Relaxed point defects in AgSiCuZnTe4 (I-4)

Each is one defect in a periodic cell, named by the atoms that it adds and removes. Nearby atoms may have rearranged, and its site needn't be the most stable one. Unless it was free, the lattice is the bulk crystal's, which may come from another functional.

One Ag vacancy (Ag7Cu8Si8Te32Zn8), relaxed in r2SCAN+rVV10:
63
Lattice="-12.3056 0 0 0 -12.3056 0 18.4584 18.4584 11.7039" pbc="T T T"
Si -9.254 -9.248 0.024
Ag -6.153 -6.153 0
Ag 0 -6.153 0.003
Si -3.052 -3.057 0.024
Te -1.506 -1.569 1.344
Te 1.506 1.569 1.344
Te -7.755 -7.825 1.515
Te -1.599 -7.831 1.513
Te -4.551 -4.481 1.515
Te 1.599 -4.475 1.513
Te -7.757 -1.667 1.513
Te -4.549 1.667 1.513
Zn -3.066 -6.151 2.924
Zn 3.066 -6.155 2.924
Cu -6.154 -3.07 2.93
Cu -0.048 -3.018 2.862
Zn -3.027 -0.052 2.857
Zn 3.027 0.052 2.857
Cu 0.048 3.018 2.862
Cu -6.152 3.07 2.93
Te -1.397 -4.652 4.326
Te 4.742 -4.677 4.344
Te -4.726 -1.471 4.332
Te 1.409 -1.474 4.319
Te -1.409 1.474 4.319
Te 4.726 1.471 4.332
Te -4.742 4.677 4.344
Te 1.397 4.652 4.326
Ag 3.065 -3.069 5.846
Si 0 0 5.837
Ag -3.065 3.069 5.846
Si 6.153 0 5.852
Ag 3.084 3.088 5.858
Si 0 6.153 5.852
Si 6.153 6.153 5.867
Ag 9.222 9.218 5.858
Te 1.475 1.411 7.36
Te 7.624 1.427 7.372
Te 4.679 4.744 7.385
Te 10.805 4.756 7.378
Te 1.501 7.549 7.378
Te 7.627 7.562 7.385
Te 4.682 10.879 7.372
Te 10.83 10.895 7.36
Zn 6.205 3.125 8.847
Zn 12.303 3.087 8.78
Cu 9.171 6.104 8.842
Cu 3.134 6.201 8.842
Zn 6.101 9.18 8.847
Zn 12.308 9.219 8.78
Cu 3.083 12.306 8.774
Cu 9.222 12.305 8.774
Te 13.983 4.554 10.191
Te 10.628 7.751 10.191
Te 7.82 10.701 10.191
Te 13.978 10.703 10.189
Te 4.486 13.91 10.191
Te 10.633 13.908 10.189
Te 7.722 4.647 10.36
Te 4.584 7.659 10.36
Ag 12.306 6.153 11.701
Si 15.401 9.205 11.68
Si 9.21 15.406 11.68
